Relaxed structures from a DFT study of an adlayer of NH on Ru(10-15)

They can include metastable forms and reference structures, such as a clean host or a free molecule. Learned potentials proposed many of the starting structures, and made any amorphous part.

A slab (HNRu80), relaxed in rev-vdW-DF2 with the first 40 atoms held:
82
Lattice="12.5651 0 0 -1.1695 10.7792 0 0 0 22.5" pbc="T T F"
Ru 6.883 0.747 6
Ru 6.591 3.442 6
Ru 6.299 6.136 6
Ru 6.006 8.831 6
Ru 0.308 0.034 6.134
Ru 0.016 2.728 6.134
Ru -0.276 5.423 6.134
Ru -0.569 8.118 6.134
Ru 4.544 1.856 6.804
Ru 4.252 4.551 6.804
Ru 3.96 7.246 6.804
Ru 3.667 9.941 6.804
Ru 10.535 1.143 6.937
Ru 10.242 3.838 6.937
Ru 9.95 6.533 6.937
Ru 9.657 9.227 6.937
Ru 2.498 0.271 7.607
Ru 2.205 2.966 7.607
Ru 1.913 5.661 7.607
Ru 1.621 8.355 7.607
Ru 8.196 2.252 7.741
Ru 7.903 4.947 7.741
Ru 7.611 7.642 7.741
Ru 7.318 10.337 7.741
Ru 0.159 1.381 8.411
Ru -0.134 4.075 8.411
Ru -0.426 6.77 8.411
Ru -0.718 9.465 8.411
Ru 6.149 0.667 8.544
Ru 5.857 3.362 8.544
Ru 5.564 6.057 8.544
Ru 5.272 8.752 8.544
Ru 10.385 2.49 9.214
Ru 10.092 5.185 9.214
Ru 9.8 7.88 9.214
Ru 9.508 10.574 9.214
Ru 3.81 1.777 9.348
Ru 3.518 4.471 9.348
Ru 3.225 7.166 9.348
Ru 2.933 9.861 9.348
Ru 8.349 0.905 10.007
Ru 8.058 3.606 10.01
Ru 7.753 6.295 9.989
Ru 7.473 8.987 10.012
Ru 1.768 0.199 10.109
Ru 1.477 2.878 10.109
Ru 1.184 5.59 10.13
Ru 0.893 8.267 10.129
Ru 6.01 2.016 10.79
Ru 5.712 4.708 10.795
Ru 5.415 7.404 10.796
Ru 5.124 10.103 10.796
Ru 11.962 1.298 10.941
Ru 11.677 3.989 10.925
Ru 11.378 6.688 10.926
Ru 11.091 9.388 10.926
Ru 3.923 0.426 11.647
Ru 3.631 3.12 11.647
Ru 3.33 5.819 11.649
Ru 3.04 8.505 11.649
Ru 9.63 2.411 11.738
Ru 9.337 5.102 11.749
Ru 8.753 10.491 11.737
Ru 9.043 7.799 11.751
Ru 1.562 1.531 12.326
Ru 1.319 4.181 12.309
Ru 0.723 9.672 12.308
Ru 1.051 6.929 12.39
Ru 7.551 0.82 12.469
Ru 7.256 3.515 12.47
Ru 6.966 6.209 12.469
Ru 6.668 8.906 12.47
Ru 11.886 2.688 13.081
Ru 11.542 5.267 13.137
Ru 11.235 8.11 13.137
Ru 11.015 10.704 13.082
Ru 5.318 1.941 13.223
Ru 5.03 4.638 13.228
Ru 4.728 7.328 13.23
Ru 4.445 10.025 13.231
N -0.106 6.804 14.041
H 0.265 6.843 14.998

A slab (HNRu80), relaxed in rev-vdW-DF2 with the first 40 atoms held:
82
Lattice="12.5651 0 0 -1.1695 10.7792 0 0 0 22.5" pbc="T T F"
Ru 6.883 0.747 6
Ru 6.591 3.442 6
Ru 6.299 6.136 6
Ru 6.006 8.831 6
Ru 0.308 0.034 6.134
Ru 0.016 2.728 6.134
Ru -0.276 5.423 6.134
Ru -0.569 8.118 6.134
Ru 4.544 1.856 6.804
Ru 4.252 4.551 6.804
Ru 3.96 7.246 6.804
Ru 3.667 9.941 6.804
Ru 10.535 1.143 6.937
Ru 10.242 3.838 6.937
Ru 9.95 6.533 6.937
Ru 9.657 9.227 6.937
Ru 2.498 0.271 7.607
Ru 2.205 2.966 7.607
Ru 1.913 5.661 7.607
Ru 1.621 8.355 7.607
Ru 8.196 2.252 7.741
Ru 7.903 4.947 7.741
Ru 7.611 7.642 7.741
Ru 7.318 10.337 7.741
Ru 0.159 1.381 8.411
Ru -0.134 4.075 8.411
Ru -0.426 6.77 8.411
Ru -0.718 9.465 8.411
Ru 6.149 0.667 8.544
Ru 5.857 3.362 8.544
Ru 5.564 6.057 8.544
Ru 5.272 8.752 8.544
Ru 10.385 2.49 9.214
Ru 10.092 5.185 9.214
Ru 9.8 7.88 9.214
Ru 9.508 10.574 9.214
Ru 3.81 1.777 9.348
Ru 3.518 4.471 9.348
Ru 3.225 7.166 9.348
Ru 2.933 9.861 9.348
Ru 8.35 0.903 10.007
Ru 8.057 3.601 10.017
Ru 7.765 6.299 10.007
Ru 7.47 8.99 10.01
Ru 1.764 0.19 10.108
Ru 1.471 2.887 10.113
Ru 1.178 5.581 10.108
Ru 0.891 8.275 10.111
Ru 5.991 2.006 10.814
Ru 5.698 4.717 10.814
Ru 5.421 7.399 10.792
Ru 5.128 10.106 10.791
Ru 11.973 1.296 10.931
Ru 11.677 3.994 10.932
Ru 11.386 6.692 10.932
Ru 11.091 9.383 10.934
Ru 3.628 3.121 11.592
Ru 3.918 0.427 11.657
Ru 9.625 2.407 11.743
Ru 9.332 5.104 11.745
Ru 3.333 5.813 11.657
Ru 9.05 7.8 11.737
Ru 3.055 8.511 11.653
Ru 8.758 10.491 11.736
Ru 1.575 1.533 12.316
Ru 1.278 4.228 12.317
Ru 0.992 6.925 12.322
Ru 0.703 9.616 12.322
Ru 7.567 0.816 12.474
Ru 7.319 3.521 12.452
Ru 6.981 6.217 12.474
Ru 6.673 8.904 12.468
Ru 11.881 2.651 13.077
Ru 11.589 5.349 13.077
Ru 11.308 8.044 13.079
Ru 11.012 10.738 13.079
Ru 4.746 7.311 13.225
Ru 4.45 10.046 13.225
Ru 5.327 1.843 13.299
Ru 5.013 4.732 13.298
N 5.035 3.274 14.531
H 4.63 3.229 15.476

A slab (HNRu80), relaxed in rev-vdW-DF2 with the first 40 atoms held:
82
Lattice="12.5651 0 0 -1.1695 10.7792 0 0 0 22.5" pbc="T T F"
Ru 6.883 0.747 6
Ru 6.591 3.442 6
Ru 6.299 6.136 6
Ru 6.006 8.831 6
Ru 0.308 0.034 6.134
Ru 0.016 2.728 6.134
Ru -0.276 5.423 6.134
Ru -0.569 8.118 6.134
Ru 4.544 1.856 6.804
Ru 4.252 4.551 6.804
Ru 3.96 7.246 6.804
Ru 3.667 9.941 6.804
Ru 10.535 1.143 6.937
Ru 10.242 3.838 6.937
Ru 9.95 6.533 6.937
Ru 9.657 9.227 6.937
Ru 2.498 0.271 7.607
Ru 2.205 2.966 7.607
Ru 1.913 5.661 7.607
Ru 1.621 8.355 7.607
Ru 8.196 2.252 7.741
Ru 7.903 4.947 7.741
Ru 7.611 7.642 7.741
Ru 7.318 10.337 7.741
Ru 0.159 1.381 8.411
Ru -0.134 4.075 8.411
Ru -0.426 6.77 8.411
Ru -0.718 9.465 8.411
Ru 6.149 0.667 8.544
Ru 5.857 3.362 8.544
Ru 5.564 6.057 8.544
Ru 5.272 8.752 8.544
Ru 10.385 2.49 9.214
Ru 10.092 5.185 9.214
Ru 9.8 7.88 9.214
Ru 9.508 10.574 9.214
Ru 3.81 1.777 9.348
Ru 3.518 4.471 9.348
Ru 3.225 7.166 9.348
Ru 2.933 9.861 9.348
Ru 8.346 0.906 10.005
Ru 8.057 3.604 10.004
Ru 7.764 6.296 10.001
Ru 7.473 8.987 10.004
Ru 1.77 0.192 10.114
Ru 1.467 2.886 10.111
Ru 1.183 5.581 10.115
Ru 0.883 8.273 10.111
Ru 5.995 2.017 10.791
Ru 5.71 4.71 10.79
Ru 5.418 7.405 10.79
Ru 5.119 10.097 10.791
Ru 11.969 1.297 10.933
Ru 11.673 3.994 10.936
Ru 11.38 6.687 10.935
Ru 11.086 9.384 10.936
Ru 3.61 3.106 11.632
Ru 3.341 5.816 11.636
Ru 3.022 8.519 11.631
Ru 3.937 0.427 11.653
Ru 9.624 2.409 11.742
Ru 9.33 5.1 11.74
Ru 9.038 7.799 11.741
Ru 8.745 10.49 11.74
Ru 1.575 1.529 12.325
Ru 1.285 4.229 12.319
Ru 0.993 6.922 12.318
Ru 0.694 9.621 12.324
Ru 7.54 0.819 12.469
Ru 7.287 3.48 12.454
Ru 6.964 6.209 12.543
Ru 6.694 8.947 12.454
Ru 11.886 2.654 13.079
Ru 11.591 5.347 13.082
Ru 11.302 8.041 13.079
Ru 11.007 10.739 13.082
Ru 5.322 1.956 13.22
Ru 4.446 10.01 13.22
Ru 5.049 4.639 13.257
Ru 4.757 7.333 13.257
N 5.951 6.1 14.32
H 6.299 6.138 15.285

A slab (HNRu80), relaxed in rev-vdW-DF2 with the first 40 atoms held:
82
Lattice="12.5651 0 0 -1.1695 10.7792 0 0 0 22.5" pbc="T T F"
Ru 6.883 0.747 6
Ru 6.591 3.442 6
Ru 6.299 6.136 6
Ru 6.006 8.831 6
Ru 0.308 0.034 6.134
Ru 0.016 2.728 6.134
Ru -0.276 5.423 6.134
Ru -0.569 8.118 6.134
Ru 4.544 1.856 6.804
Ru 4.252 4.551 6.804
Ru 3.96 7.246 6.804
Ru 3.667 9.941 6.804
Ru 10.535 1.143 6.937
Ru 10.242 3.838 6.937
Ru 9.95 6.533 6.937
Ru 9.657 9.227 6.937
Ru 2.498 0.271 7.607
Ru 2.205 2.966 7.607
Ru 1.913 5.661 7.607
Ru 1.621 8.355 7.607
Ru 8.196 2.252 7.741
Ru 7.903 4.947 7.741
Ru 7.611 7.642 7.741
Ru 7.318 10.337 7.741
Ru 0.159 1.381 8.411
Ru -0.134 4.075 8.411
Ru -0.426 6.77 8.411
Ru -0.718 9.465 8.411
Ru 6.149 0.667 8.544
Ru 5.857 3.362 8.544
Ru 5.564 6.057 8.544
Ru 5.272 8.752 8.544
Ru 10.385 2.49 9.214
Ru 10.092 5.185 9.214
Ru 9.8 7.88 9.214
Ru 9.508 10.574 9.214
Ru 3.81 1.777 9.348
Ru 3.518 4.471 9.348
Ru 3.225 7.166 9.348
Ru 2.933 9.861 9.348
Ru 8.356 0.91 10.021
Ru 8.042 3.6 10.001
Ru 7.772 6.294 10.02
Ru 7.474 8.99 10.01
Ru 1.766 0.189 10.112
Ru 1.477 2.883 10.117
Ru 1.186 5.585 10.117
Ru 0.888 8.278 10.112
Ru 5.999 2.012 10.793
Ru 5.704 4.713 10.794
Ru 5.418 7.406 10.795
Ru 5.122 10.099 10.799
Ru 11.976 1.302 10.943
Ru 11.696 3.996 10.902
Ru 11.393 6.687 10.943
Ru 11.086 9.383 10.946
Ru 3.926 0.417 11.642
Ru 3.623 3.124 11.646
Ru 3.335 5.815 11.65
Ru 3.055 8.516 11.638
Ru 9.043 7.798 11.742
Ru 8.75 10.493 11.741
Ru 9.615 2.424 11.785
Ru 9.328 5.086 11.782
Ru 1.607 1.521 12.322
Ru 1.291 4.23 12.323
Ru 1.02 6.941 12.322
Ru 0.688 9.617 12.331
Ru 7.533 0.814 12.476
Ru 7.207 3.51 12.468
Ru 6.949 6.214 12.474
Ru 6.675 8.905 12.472
Ru 11.875 2.668 13.081
Ru 11.586 5.331 13.082
Ru 11.331 8.034 13.083
Ru 11.036 10.752 13.083
Ru 5.299 1.934 13.226
Ru 5.008 4.639 13.23
Ru 4.729 7.331 13.229
Ru 4.441 10.023 13.234
N 10.145 3.829 13.401
H 9.619 3.772 14.283

A slab (HNRu80), relaxed in rev-vdW-DF2 with the first 40 atoms held:
82
Lattice="12.5651 0 0 -1.1695 10.7792 0 0 0 22.5" pbc="T T F"
Ru 6.883 0.747 6
Ru 6.591 3.442 6
Ru 6.299 6.136 6
Ru 6.006 8.831 6
Ru 0.308 0.034 6.134
Ru 0.016 2.728 6.134
Ru -0.276 5.423 6.134
Ru -0.569 8.118 6.134
Ru 4.544 1.856 6.804
Ru 4.252 4.551 6.804
Ru 3.96 7.246 6.804
Ru 3.667 9.941 6.804
Ru 10.535 1.143 6.937
Ru 10.242 3.838 6.937
Ru 9.95 6.533 6.937
Ru 9.657 9.227 6.937
Ru 2.498 0.271 7.607
Ru 2.205 2.966 7.607
Ru 1.913 5.661 7.607
Ru 1.621 8.355 7.607
Ru 8.196 2.252 7.741
Ru 7.903 4.947 7.741
Ru 7.611 7.642 7.741
Ru 7.318 10.337 7.741
Ru 0.159 1.381 8.411
Ru -0.134 4.075 8.411
Ru -0.426 6.77 8.411
Ru -0.718 9.465 8.411
Ru 6.149 0.667 8.544
Ru 5.857 3.362 8.544
Ru 5.564 6.057 8.544
Ru 5.272 8.752 8.544
Ru 10.385 2.49 9.214
Ru 10.092 5.185 9.214
Ru 9.8 7.88 9.214
Ru 9.508 10.574 9.214
Ru 3.81 1.777 9.348
Ru 3.518 4.471 9.348
Ru 3.225 7.166 9.348
Ru 2.933 9.861 9.348
Ru 8.345 0.905 10.007
Ru 8.054 3.603 9.999
Ru 7.752 6.294 10.011
Ru 7.471 8.988 9.999
Ru 1.769 0.191 10.11
Ru 1.476 2.886 10.11
Ru 1.19 5.584 10.113
Ru 0.89 8.275 10.111
Ru 6.005 2.021 10.793
Ru 5.707 4.702 10.811
Ru 5.413 7.413 10.81
Ru 5.13 10.094 10.793
Ru 11.965 1.297 10.931
Ru 11.673 3.988 10.932
Ru 11.38 6.69 10.928
Ru 11.09 9.388 10.93
Ru 3.618 3.104 11.635
Ru 3.03 8.523 11.635
Ru 3.932 0.427 11.654
Ru 9.629 2.404 11.735
Ru 9.321 5.107 11.737
Ru 3.317 5.814 11.749
Ru 9.031 7.791 11.742
Ru 8.754 10.496 11.738
Ru 1.577 1.528 12.322
Ru 1.24 4.209 12.319
Ru 0.94 6.933 12.322
Ru 0.698 9.624 12.322
Ru 7.549 0.82 12.473
Ru 7.316 3.493 12.465
Ru 6.995 6.213 12.469
Ru 6.728 8.939 12.465
Ru 11.878 2.644 13.081
Ru 11.565 5.345 13.075
Ru 11.28 8.047 13.076
Ru 11.011 10.74 13.079
Ru 5.33 1.977 13.224
Ru 4.46 9.992 13.223
Ru 5.033 4.546 13.263
Ru 4.721 7.42 13.263
N 3.64 5.849 13.808
H 2.924 5.772 14.543

A slab (H4N4Ru80), relaxed in rev-vdW-DF2 with the first 40 atoms held:
88
Lattice="12.5651 0 0 -1.1695 10.7792 0 0 0 22.5" pbc="T T F"
Ru 6.883 0.747 6
Ru 6.591 3.442 6
Ru 6.299 6.136 6
Ru 6.006 8.831 6
Ru 0.308 0.034 6.134
Ru 0.016 2.728 6.134
Ru -0.276 5.423 6.134
Ru -0.569 8.118 6.134
Ru 4.544 1.856 6.804
Ru 4.252 4.551 6.804
Ru 3.96 7.246 6.804
Ru 3.667 9.941 6.804
Ru 10.535 1.143 6.937
Ru 10.242 3.838 6.937
Ru 9.95 6.533 6.937
Ru 9.657 9.227 6.937
Ru 2.498 0.271 7.607
Ru 2.205 2.966 7.607
Ru 1.913 5.661 7.607
Ru 1.621 8.355 7.607
Ru 8.196 2.252 7.741
Ru 7.903 4.947 7.741
Ru 7.611 7.642 7.741
Ru 7.318 10.337 7.741
Ru 0.159 1.381 8.411
Ru -0.134 4.075 8.411
Ru -0.426 6.77 8.411
Ru -0.718 9.465 8.411
Ru 6.149 0.667 8.544
Ru 5.857 3.362 8.544
Ru 5.564 6.057 8.544
Ru 5.272 8.752 8.544
Ru 10.385 2.49 9.214
Ru 10.092 5.185 9.214
Ru 9.8 7.88 9.214
Ru 9.508 10.574 9.214
Ru 3.81 1.777 9.348
Ru 3.518 4.471 9.348
Ru 3.225 7.166 9.348
Ru 2.933 9.861 9.348
Ru 8.354 0.907 10.022
Ru 8.052 3.6 9.995
Ru 7.769 6.297 10.021
Ru 7.467 8.989 9.995
Ru 1.768 0.173 10.123
Ru 1.469 2.904 10.116
Ru 1.184 5.562 10.123
Ru 0.884 8.293 10.116
Ru 5.997 2.03 10.801
Ru 5.709 4.693 10.798
Ru 5.412 7.42 10.801
Ru 5.125 10.083 10.798
Ru 11.969 1.3 10.926
Ru 11.679 3.996 10.918
Ru 11.384 6.689 10.926
Ru 11.094 9.385 10.918
Ru 3.912 0.421 11.605
Ru 3.327 5.81 11.605
Ru 9.634 2.409 11.739
Ru 3.615 3.127 11.672
Ru 9.343 5.102 11.737
Ru 9.049 7.799 11.738
Ru 3.03 8.517 11.672
Ru 8.758 10.492 11.738
Ru 1.627 1.538 12.287
Ru 1.042 6.928 12.287
Ru 7.604 0.826 12.447
Ru 1.323 4.237 12.385
Ru 7.019 6.215 12.447
Ru 0.738 9.626 12.385
Ru 7.284 3.515 12.48
Ru 6.7 8.905 12.48
Ru 12.119 0.056 13.146
Ru 11.841 2.551 13.144
Ru 11.534 5.446 13.146
Ru 11.257 7.941 13.144
Ru 5.324 2.027 13.296
Ru 5.05 4.547 13.294
Ru 4.739 7.416 13.296
Ru 4.466 9.937 13.294
N 0.172 4.109 14.049
N -0.413 9.499 14.048
N 5.365 0.58 14.551
N 4.782 5.97 14.551
H 0.551 4.149 15.003
H -0.033 9.538 15.002
H 5.175 0.56 15.56
H 4.589 5.949 15.56

A slab (H4N4Ru80), relaxed in rev-vdW-DF2 with the first 40 atoms held:
88
Lattice="12.5651 0 0 -1.1695 10.7792 0 0 0 22.5" pbc="T T F"
Ru 6.883 0.747 6
Ru 6.591 3.442 6
Ru 6.299 6.136 6
Ru 6.006 8.831 6
Ru 0.308 0.034 6.134
Ru 0.016 2.728 6.134
Ru -0.276 5.423 6.134
Ru -0.569 8.118 6.134
Ru 4.544 1.856 6.804
Ru 4.252 4.551 6.804
Ru 3.96 7.246 6.804
Ru 3.667 9.941 6.804
Ru 10.535 1.143 6.937
Ru 10.242 3.838 6.937
Ru 9.95 6.533 6.937
Ru 9.657 9.227 6.937
Ru 2.498 0.271 7.607
Ru 2.205 2.966 7.607
Ru 1.913 5.661 7.607
Ru 1.621 8.355 7.607
Ru 8.196 2.252 7.741
Ru 7.903 4.947 7.741
Ru 7.611 7.642 7.741
Ru 7.318 10.337 7.741
Ru 0.159 1.381 8.411
Ru -0.134 4.075 8.411
Ru -0.426 6.77 8.411
Ru -0.718 9.465 8.411
Ru 6.149 0.667 8.544
Ru 5.857 3.362 8.544
Ru 5.564 6.057 8.544
Ru 5.272 8.752 8.544
Ru 10.385 2.49 9.214
Ru 10.092 5.185 9.214
Ru 9.8 7.88 9.214
Ru 9.508 10.574 9.214
Ru 3.81 1.777 9.348
Ru 3.518 4.471 9.348
Ru 3.225 7.166 9.348
Ru 2.933 9.861 9.348
Ru 8.358 0.908 10.013
Ru 8.056 3.604 10.002
Ru 7.753 6.295 10
Ru 7.473 8.987 10.003
Ru 1.771 0.174 10.124
Ru 1.467 2.905 10.121
Ru 1.187 5.562 10.136
Ru 0.886 8.291 10.133
Ru 6 2.016 10.79
Ru 5.715 4.707 10.781
Ru 5.418 7.41 10.786
Ru 5.124 10.098 10.785
Ru 11.977 1.298 10.929
Ru 11.671 4 10.935
Ru 11.391 6.688 10.938
Ru 11.085 9.377 10.935
Ru 3.929 0.43 11.646
Ru 3.604 3.103 11.625
Ru 3.324 5.82 11.631
Ru 3.012 8.517 11.632
Ru 9.629 2.414 11.742
Ru 9.331 5.105 11.747
Ru 9.042 7.795 11.745
Ru 8.75 10.485 11.746
Ru 1.631 1.537 12.293
Ru 1.032 6.93 12.312
Ru 1.39 4.222 12.374
Ru 0.795 9.643 12.378
Ru 7.537 0.819 12.472
Ru 7.265 3.466 12.462
Ru 6.902 6.202 12.532
Ru 6.669 8.954 12.462
Ru 12.126 0.058 13.148
Ru 11.857 2.547 13.145
Ru 5.322 1.952 13.223
Ru 5.017 4.635 13.247
Ru 11.533 5.396 13.204
Ru 11.252 7.987 13.203
Ru 4.437 10.016 13.218
Ru 4.734 7.337 13.259
N 9.833 6.522 13.367
N 0.236 4.104 14.016
N -0.355 9.521 14.021
H 9.25 6.459 14.209
N 5.915 6.091 14.329
H 0.641 4.149 14.958
H 0.049 9.562 14.964
H 6.26 6.126 15.294

A slab (H4N4Ru80), relaxed in rev-vdW-DF2 with the first 40 atoms held:
88
Lattice="12.5651 0 0 -1.1695 10.7792 0 0 0 22.5" pbc="T T F"
Ru 6.883 0.747 6
Ru 6.591 3.442 6
Ru 6.299 6.136 6
Ru 6.006 8.831 6
Ru 0.308 0.034 6.134
Ru 0.016 2.728 6.134
Ru -0.276 5.423 6.134
Ru -0.569 8.118 6.134
Ru 4.544 1.856 6.804
Ru 4.252 4.551 6.804
Ru 3.96 7.246 6.804
Ru 3.667 9.941 6.804
Ru 10.535 1.143 6.937
Ru 10.242 3.838 6.937
Ru 9.95 6.533 6.937
Ru 9.657 9.227 6.937
Ru 2.498 0.271 7.607
Ru 2.205 2.966 7.607
Ru 1.913 5.661 7.607
Ru 1.621 8.355 7.607
Ru 8.196 2.252 7.741
Ru 7.903 4.947 7.741
Ru 7.611 7.642 7.741
Ru 7.318 10.337 7.741
Ru 0.159 1.381 8.411
Ru -0.134 4.075 8.411
Ru -0.426 6.77 8.411
Ru -0.718 9.465 8.411
Ru 6.149 0.667 8.544
Ru 5.857 3.362 8.544
Ru 5.564 6.057 8.544
Ru 5.272 8.752 8.544
Ru 10.385 2.49 9.214
Ru 10.092 5.185 9.214
Ru 9.8 7.88 9.214
Ru 9.508 10.574 9.214
Ru 3.81 1.777 9.348
Ru 3.518 4.471 9.348
Ru 3.225 7.166 9.348
Ru 2.933 9.861 9.348
Ru 8.352 0.908 10.017
Ru 8.054 3.605 9.987
Ru 7.765 6.297 10.009
Ru 7.47 8.984 9.988
Ru 1.767 0.174 10.124
Ru 1.463 2.904 10.116
Ru 1.188 5.561 10.126
Ru 0.879 8.289 10.115
Ru 5.989 2.021 10.807
Ru 5.722 4.706 10.784
Ru 5.426 7.411 10.788
Ru 5.117 10.09 10.803
Ru 11.978 1.299 10.923
Ru 11.671 3.998 10.922
Ru 11.381 6.688 10.931
Ru 11.086 9.38 10.922
Ru 3.913 0.424 11.601
Ru 3.594 3.115 11.648
Ru 3.338 5.812 11.639
Ru 3.006 8.524 11.646
Ru 9.621 2.41 11.747
Ru 9.339 5.104 11.734
Ru 9.049 7.797 11.732
Ru 8.743 10.488 11.748
Ru 1.623 1.535 12.291
Ru 1.044 6.93 12.29
Ru 7.604 0.827 12.447
Ru 1.326 4.23 12.388
Ru 0.73 9.623 12.388
Ru 7.313 3.482 12.455
Ru 6.952 6.206 12.541
Ru 6.719 8.947 12.456
Ru 12.101 0.057 13.145
Ru 11.834 2.55 13.142
Ru 11.257 7.938 13.149
Ru 11.53 5.447 13.151
Ru 5.303 2.053 13.288
Ru 5.067 4.596 13.258
Ru 4.771 7.384 13.266
Ru 4.45 9.911 13.285
N 0.169 4.107 14.047
N -0.425 9.508 14.049
N 5.905 6.093 14.318
N 5.281 0.573 14.502
H 0.548 4.145 15.001
H -0.052 9.554 15.005
H 6.244 6.131 15.284
H 4.809 0.523 15.415

A slab (H4N4Ru80), relaxed in rev-vdW-DF2 with the first 40 atoms held:
88
Lattice="12.5651 0 0 -1.1695 10.7792 0 0 0 22.5" pbc="T T F"
Ru 6.883 0.747 6
Ru 6.591 3.442 6
Ru 6.299 6.136 6
Ru 6.006 8.831 6
Ru 0.308 0.034 6.134
Ru 0.016 2.728 6.134
Ru -0.276 5.423 6.134
Ru -0.569 8.118 6.134
Ru 4.544 1.856 6.804
Ru 4.252 4.551 6.804
Ru 3.96 7.246 6.804
Ru 3.667 9.941 6.804
Ru 10.535 1.143 6.937
Ru 10.242 3.838 6.937
Ru 9.95 6.533 6.937
Ru 9.657 9.227 6.937
Ru 2.498 0.271 7.607
Ru 2.205 2.966 7.607
Ru 1.913 5.661 7.607
Ru 1.621 8.355 7.607
Ru 8.196 2.252 7.741
Ru 7.903 4.947 7.741
Ru 7.611 7.642 7.741
Ru 7.318 10.337 7.741
Ru 0.159 1.381 8.411
Ru -0.134 4.075 8.411
Ru -0.426 6.77 8.411
Ru -0.718 9.465 8.411
Ru 6.149 0.667 8.544
Ru 5.857 3.362 8.544
Ru 5.564 6.057 8.544
Ru 5.272 8.752 8.544
Ru 10.385 2.49 9.214
Ru 10.092 5.185 9.214
Ru 9.8 7.88 9.214
Ru 9.508 10.574 9.214
Ru 3.81 1.777 9.348
Ru 3.518 4.471 9.348
Ru 3.225 7.166 9.348
Ru 2.933 9.861 9.348
Ru 8.358 0.907 10.011
Ru 8.058 3.598 10.001
Ru 7.748 6.295 9.995
Ru 7.473 8.992 10
Ru 1.768 0.172 10.125
Ru 1.466 2.901 10.12
Ru 1.19 5.564 10.136
Ru 0.885 8.295 10.132
Ru 6.007 2.014 10.791
Ru 5.708 4.704 10.783
Ru 5.412 7.411 10.786
Ru 5.134 10.102 10.784
Ru 11.97 1.297 10.933
Ru 11.667 4 10.935
Ru 11.394 6.688 10.935
Ru 11.086 9.378 10.936
Ru 3.921 0.429 11.628
Ru 3.601 3.122 11.626
Ru 3.011 8.497 11.635
Ru 9.631 2.413 11.739
Ru 3.331 5.821 11.653
Ru 8.752 10.487 11.742
Ru 9.329 5.105 11.753
Ru 9.038 7.793 11.751
Ru 1.631 1.542 12.288
Ru 1.029 6.926 12.315
Ru 1.385 4.224 12.378
Ru 0.799 9.64 12.371
Ru 7.543 0.817 12.544
Ru 7.256 3.546 12.462
Ru 6.901 6.203 12.465
Ru 6.682 8.872 12.459
Ru 11.859 2.549 13.147
Ru 12.124 0.062 13.151
Ru 5.01 4.614 13.214
Ru 11.533 5.401 13.206
Ru 4.722 7.351 13.219
Ru 11.25 7.982 13.204
Ru 5.346 1.952 13.266
Ru 4.455 10.026 13.252
N 9.827 6.52 13.371
N 0.232 4.107 14.02
N -0.356 9.52 14.013
H 9.252 6.459 14.22
N 6.528 0.701 14.322
H 0.637 4.159 14.962
H 0.05 9.557 14.956
H 6.876 0.735 15.286

A slab (H8N8Ru80), relaxed in rev-vdW-DF2 with the first 40 atoms held:
96
Lattice="12.5651 0 0 -1.1695 10.7792 0 0 0 22.5" pbc="T T F"
Ru 6.883 0.747 6
Ru 6.591 3.442 6
Ru 6.299 6.136 6
Ru 6.006 8.831 6
Ru 0.308 0.034 6.134
Ru 0.016 2.728 6.134
Ru -0.276 5.423 6.134
Ru -0.569 8.118 6.134
Ru 4.544 1.856 6.804
Ru 4.252 4.551 6.804
Ru 3.96 7.246 6.804
Ru 3.667 9.941 6.804
Ru 10.535 1.143 6.937
Ru 10.242 3.838 6.937
Ru 9.95 6.533 6.937
Ru 9.657 9.227 6.937
Ru 2.498 0.271 7.607
Ru 2.205 2.966 7.607
Ru 1.913 5.661 7.607
Ru 1.621 8.355 7.607
Ru 8.196 2.252 7.741
Ru 7.903 4.947 7.741
Ru 7.611 7.642 7.741
Ru 7.318 10.337 7.741
Ru 0.159 1.381 8.411
Ru -0.134 4.075 8.411
Ru -0.426 6.77 8.411
Ru -0.718 9.465 8.411
Ru 6.149 0.667 8.544
Ru 5.857 3.362 8.544
Ru 5.564 6.057 8.544
Ru 5.272 8.752 8.544
Ru 10.385 2.49 9.214
Ru 10.092 5.185 9.214
Ru 9.8 7.88 9.214
Ru 9.508 10.574 9.214
Ru 3.81 1.777 9.348
Ru 3.518 4.471 9.348
Ru 3.225 7.166 9.348
Ru 2.933 9.861 9.348
Ru 8.337 0.905 9.977
Ru 8.055 3.599 10.016
Ru 7.752 6.295 9.976
Ru 7.47 8.989 10.016
Ru 1.773 0.182 10.119
Ru 1.483 2.903 10.13
Ru 1.189 5.572 10.12
Ru 0.898 8.293 10.129
Ru 6.01 2.009 10.8
Ru 5.721 4.714 10.797
Ru 5.425 7.399 10.8
Ru 5.136 10.104 10.797
Ru 11.985 1.304 10.914
Ru 11.667 3.995 10.936
Ru 11.401 6.693 10.914
Ru 11.082 9.385 10.936
Ru 3.884 0.412 11.611
Ru 3.299 5.802 11.61
Ru 9.614 2.415 11.733
Ru 3.58 3.112 11.689
Ru 9.312 5.093 11.732
Ru 9.03 7.805 11.733
Ru 2.995 8.502 11.688
Ru 8.728 10.482 11.732
Ru 1.556 1.525 12.311
Ru 0.971 6.914 12.311
Ru 1.315 4.251 12.35
Ru 0.73 9.641 12.35
Ru 7.317 3.517 12.461
Ru 6.731 8.906 12.462
Ru 7.597 0.824 12.554
Ru 7.012 6.21 12.554
Ru 11.822 2.622 13.195
Ru 11.505 5.376 13.193
Ru 11.238 8.012 13.195
Ru 10.92 10.766 13.193
Ru 5.292 1.828 13.294
Ru 4.984 4.716 13.291
Ru 4.708 7.22 13.296
Ru 4.4 10.103 13.292
N 10.413 1.144 13.361
N 9.827 6.534 13.361
N 3.896 3.136 13.752
N 3.309 8.525 13.751
N 0.253 4.138 14.048
N -0.332 9.528 14.047
H 9.842 1.085 14.213
H 9.257 6.475 14.213
N 6.607 0.706 14.322
N 6.022 6.097 14.321
H 3.119 3.053 14.42
H 2.531 8.442 14.418
H 0.642 4.206 14.993
H 0.058 9.598 14.992
H 7.007 0.751 15.263
H 6.422 6.142 15.262
